Relaxed point defects in IrRuTeS2Sb (P21)

Each is one defect in a periodic cell, named by the atoms that it adds and removes. Nearby atoms may have rearranged, and its site needn't be the most stable one. Unless it was free, the lattice is the bulk crystal's, which may come from another functional.

One S vacancy (Ir12Ru12S23Sb12Te12), relaxed in r2SCAN+rVV10:
71
Lattice="-6.1024 6.0445 -6.0759 -6.1024 -6.0445 -6.0759 6.289 0 24.212" pbc="T T T"
S -9.862 0.726 -8.352
Te -8.372 -0.703 -6.87
S -5.374 -0.696 -5.272
S -5.381 5.369 -5.24
Ir -6.163 -2.935 -4.645
Ir -6.15 3.173 -4.611
Ru -9.176 -0.066 -4.507
Sb -6.826 0.775 -3.864
Sb -5.297 -2.274 -2.291
S -3.75 0.725 -2.257
Sb -5.293 3.773 -2.259
Ru -2.951 -3.082 -1.687
Ru -2.947 2.954 -1.62
Ir -5.962 0.092 -1.487
S -6.754 2.322 -0.854
Te -2.293 -0.763 -0.781
Te -8.337 -0.738 -0.826
Te -3.688 -3.758 0.724
Te -3.735 2.284 0.748
S -5.326 -0.692 0.777
Ir -6.087 -2.94 1.398
Ir -6.109 3.104 1.406
Ru -3.089 -0.075 1.581
S -2.275 -2.279 2.227
Sb -6.772 0.74 2.221
S -2.276 3.754 2.214
Sb -0.743 0.754 2.251
S -3.698 -5.318 3.789
Sb -5.238 -2.283 3.76
S -3.697 0.725 3.793
Sb -5.242 3.759 3.762
Ru -2.891 -3.099 4.437
Ru -2.881 2.946 4.426
Ir -5.904 0.081 4.58
Ir 0.128 0.09 4.6
S -0.628 2.327 5.23
Te -2.243 -0.743 5.267
Te -3.694 -3.76 6.818
Te -3.671 2.272 6.794
S -5.268 -0.717 6.858
S 0.777 -0.692 6.858
Ru -3.028 -0.084 7.628
S -2.249 -2.305 8.286
Sb -0.673 0.742 8.292
S -2.205 3.742 8.255
S -3.657 0.684 9.836
Ru -2.854 -3.128 10.497
Ru -2.823 2.94 10.475
Ir -5.863 0.07 10.64
Ir 0.19 0.08 10.646
S -0.592 -3.717 11.276
Te -2.192 -0.763 11.296
S -0.579 2.322 11.275
Te -3.61 2.271 12.828
S 0.833 -0.693 12.897
Ir 0.055 -2.935 13.529
Ir 0.029 3.09 13.554
Ru -2.962 -0.081 13.668
Ru 3.086 -0.084 13.696
S -2.155 -2.297 14.301
S -2.174 3.759 14.287
Sb -0.605 -5.317 14.352
Sb -0.613 0.739 14.361
Sb 0.935 -2.305 15.873
S 2.487 0.695 15.901
Sb 0.664 3.516 16.131
Ir 0.324 0.061 16.677
S -0.527 -3.707 17.321
Te 3.942 -0.752 17.384
Te 2.467 2.272 18.917
Ru 3.141 -0.083 19.744
